Relaxed crystal structures

ScAlN2 (P3m1), relaxed in r2SCAN+rVV10:
{"group": "P3m1", "cell": {"a": 3.32, "c": 5.148}, "sites": [["Al", "1b", "1/3", "2/3", 0], ["N", "1b", "1/3", "2/3", 0.3639], ["Sc", "1c", "2/3", "1/3", 0.4869], ["N", "1c", "2/3", "1/3", 0.9051]]}

AlNH2 (P3m1), relaxed in r2SCAN+rVV10:
{"group": "P3m1", "cell": {"a": 3.133, "c": 4.52}, "sites": [["Al", "1b", "1/3", "2/3", 0], ["H", "1b", "1/3", "2/3", 0.356], ["N", "1c", "2/3", "1/3", 0.8753], ["H", "1c", "2/3", "1/3", 0.6481]]}

AlN (P63/mmc), relaxed in r2SCAN+rVV10:
{"group": "P6_3/mmc", "cell": {"a": 3.289, "c": 4.131}, "sites": [["Al", "2c", "1/3", "2/3", 0.25], ["N", "2d", "1/3", "2/3", 0.75]]}

ScAl2N3 (R3m), relaxed in r2SCAN+rVV10:
{"group": "R3m", "cell": {"a": 3.132, "c": 23.264}, "sites": [["N", "3a", 0, 0, 0], ["Sc", "3a", 0, 0, 0.741], ["N", "3a", 0, 0, 0.4479], ["Al", "3a", 0, 0, 0.5269], ["N", "3a", 0, 0, 0.2223], ["Al", "3a", 0, 0, 0.3018]]}

ScAlN2 (P3m1), relaxed in r2SCAN+rVV10:
{"group": "P3m1", "cell": {"a": 3.153, "c": 5.212}, "sites": [["N", "1a", 0, 0, 0], ["Sc", "1c", "2/3", "1/3", 0.3208], ["N", "1b", "1/3", "2/3", 0.5037], ["Al", "1b", "1/3", "2/3", 0.8514]]}

LuAlN2 (P3m1), relaxed in r2SCAN+rVV10:
{"group": "P3m1", "cell": {"a": 3.252, "c": 5.357}, "sites": [["N", "1a", 0, 0, 0], ["Lu", "1c", "2/3", "1/3", 0.3266], ["N", "1b", "1/3", "2/3", 0.5188], ["Al", "1b", "1/3", "2/3", 0.8557]]}

YAlN2 (P3m1), relaxed in r2SCAN+rVV10:
{"group": "P3m1", "cell": {"a": 3.321, "c": 5.442}, "sites": [["N", "1a", 0, 0, 0], ["Y", "1c", "2/3", "1/3", 0.3307], ["N", "1b", "1/3", "2/3", 0.5264], ["Al", "1b", "1/3", "2/3", 0.8576]]}

ScAlN2 (R3m), relaxed in r2SCAN+rVV10:
{"group": "R3m", "cell": {"a": 3.251, "c": 16.2}, "sites": [["Al", "3a", 0, 0, 0], ["N", "3a", 0, 0, 0.1165], ["Sc", "3a", 0, 0, 0.4985], ["N", "3a", 0, 0, 0.6301]]}

ScAlN2 (R3m), relaxed in r2SCAN+rVV10:
{"group": "R3m", "cell": {"a": 3.126, "c": 16.05}, "sites": [["N", "3a", 0, 0, 0], ["Sc", "3a", 0, 0, 0.7788], ["N", "3a", 0, 0, 0.1735], ["Al", "3a", 0, 0, 0.287]]}
